Relaxed crystal structures

YNi4B (P6/mmm), relaxed in r2SCAN:
{"group": "P6/mmm", "cell": {"a": 4.946, "c": 6.882}, "sites": [["Y", "1a", 0, 0, 0], ["Y", "1b", 0, 0, 0.5], ["Ni", "2c", "1/3", "2/3", 0], ["Ni", "6i", 0.5, 0, 0.2917], ["B", "2d", "1/3", "2/3", 0.5]]}

WNiB (Cmcm), relaxed in r2SCAN:
{"group": "Cmcm", "cell": {"a": 3.164, "b": 12.936, "c": 3.047}, "sites": [["W", "4c", 0, 0.4059, 0.25], ["Ni", "4c", 0, 0.2052, 0.25], ["B", "4c", 0, 0.0372, 0.25]]}

TaWNi2B2 (P21/m), relaxed in r2SCAN:
{"group": "P2_1/m", "cell": {"a": 5.765, "b": 3.281, "c": 6.67, "beta": 90.53}, "sites": [["W", "2e", 0.0293, 0.25, 0.1718], ["Ta", "2e", 0.5303, 0.25, 0.3218], ["Ni", "2e", 0.143, 0.25, 0.5569], ["Ni", "2e", 0.6443, 0.25, 0.9438], ["B", "2e", 0.7717, 0.25, 0.6293], ["B", "2e", 0.2594, 0.25, 0.8761]]}

TiWNi2B2 (Pmn21), relaxed in r2SCAN:
{"group": "Pmn2_1", "cell": {"a": 3.229, "b": 5.719, "c": 6.629}, "sites": [["W", "2a", 0, 0.78, 0.175], ["Ti", "2a", 0, 0.2796, 0.3219], ["Ni", "2a", 0, 0.8872, 0.5589], ["Ni", "2a", 0, 0.3975, 0.9422], ["B", "2a", 0, 0.5054, 0.6258], ["B", "2a", 0, 0.0157, 0.8739]]}

CoNi2B3 (Cmcm), relaxed in r2SCAN:
{"group": "Cmcm", "cell": {"a": 8.725, "b": 7.238, "c": 2.967}, "sites": [["Co", "4c", 0, 0.1457, 0.25], ["Ni", "8g", 0.3322, 0.1447, 0.25], ["B", "4c", 0, 0.4272, 0.25], ["B", "8g", 0.3382, 0.4312, 0.25]]}

W2Ni2BeB (Pmn21), relaxed in r2SCAN:
{"group": "Pmn2_1", "cell": {"a": 3.267, "b": 5.8, "c": 6.693}, "sites": [["W", "2a", 0, 0.7849, 0.168], ["W", "2a", 0, 0.2724, 0.3308], ["Ni", "2a", 0, 0.8961, 0.555], ["Ni", "2a", 0, 0.3895, 0.938], ["Be", "2a", 0, 0.5209, 0.6269], ["B", "2a", 0, 0.0207, 0.8682]]}
